Relaxed structures from a DFT study of perovskite SrTiO3; (111) film at 0% biaxial strain

They can include metastable forms, forms that only their symmetry keeps from distorting, and reference structures, such as a clean host or a free molecule. Many lattices were held, and may come from another functional. Learned potentials proposed many of the starting structures, and made any amorphous part.

A crystal, started in the perovskite structure (12 O, 4 Sr and 4 Ti atoms), loosely relaxed in PBEsol while clamped as a (111) film:
20
Lattice="3.8899 3.9002 -0.0019 3.8927 -3.8927 0 0.0028 -0.0074 -7.7836" pbc="T T T"
O 5.735 1.805 -7.777
O 2.064 1.995 -7.776
O 3.898 -2.09 -5.938
Ti 5.798 -1.938 -5.879
O 2.048 -0.046 -5.925
Ti 5.797 1.959 -5.88
O 5.749 -0.043 -5.732
O 3.897 1.997 -5.718
O 2.064 -1.898 -3.883
Sr 3.858 0.002 -3.926
Sr 7.749 0.005 -3.927
O 1.842 1.805 -3.884
Ti 5.797 -1.934 -1.988
O 5.938 -0.039 -2.034
O 3.895 1.811 -2.047
Ti 5.795 1.962 -1.988
O 3.897 -1.895 -1.825
O 1.857 -0.043 -1.839
Sr 3.857 0.005 -0.034
Sr 7.748 0.009 -0.035

A crystal, started in the perovskite structure (12 O, 4 Sr and 4 Ti atoms), relaxed in PBEsol while clamped as a (111) film:
20
Lattice="3.8907 3.8912 -0.0025 3.8927 -3.8927 0 0.0021 0.0016 -7.783" pbc="T T T"
O 5.729 -1.899 -7.78
O 5.944 1.787 -7.781
Sr 0.042 -0.012 -7.738
Sr 3.933 -0.013 -7.739
O 2.043 -0.054 -5.938
O 3.891 1.989 -5.945
Ti 1.996 -1.951 -5.784
Ti 1.995 1.941 -5.786
O 3.892 -2.101 -5.727
O 5.737 -0.055 -5.734
O 2.051 1.787 -3.889
O 5.727 1.992 -3.89
Sr 0.041 -0.013 -3.847
Sr 3.933 -0.014 -3.848
O 3.891 -1.904 -2.052
O 5.934 -0.055 -2.048
Ti 1.995 -1.952 -1.893
Ti 1.994 1.94 -1.894
O 1.844 -0.055 -1.841
O 3.89 1.79 -1.837

A crystal, started in the perovskite structure (SrTiO3), relaxed in r2SCAN+rVV10 while clamped as a (111) film:
{"group": "Cc", "cell": {"a": 9.542, "b": 5.512, "c": 5.51, "beta": 125.24}, "sites": [["O", "4a", 0.0044, 0.4909, 0.0262], ["O", "4a", 0.2445, 0.2301, 0.0071], ["O", "4a", 0.4845, 0.4909, 0.9881], ["Sr", "4a", 0.2476, 0.25, 0.5036], ["Ti", "4a", 0.4985, 0.25, 0.2525]]}

A crystal, started in the perovskite structure (SrTiO3), relaxed in LDA while clamped as a (111) film:
{"group": "P-1", "cell": {"a": 5.433, "b": 5.45, "c": 5.45, "alpha": 60.0, "beta": 60.25, "gamma": 60.23}, "sites": [["O", "2i", 0.2216, 0.2783, 0.7267], ["O", "2i", 0.248, 0.7572, 0.7428], ["O", "2i", 0.2802, 0.7714, 0.2198], ["Sr", "2i", 0.2499, 0.2496, 0.2504], ["Ti", "1a", 0, 0, 0], ["Ti", "1h", 0.5, 0.5, 0.5]]}
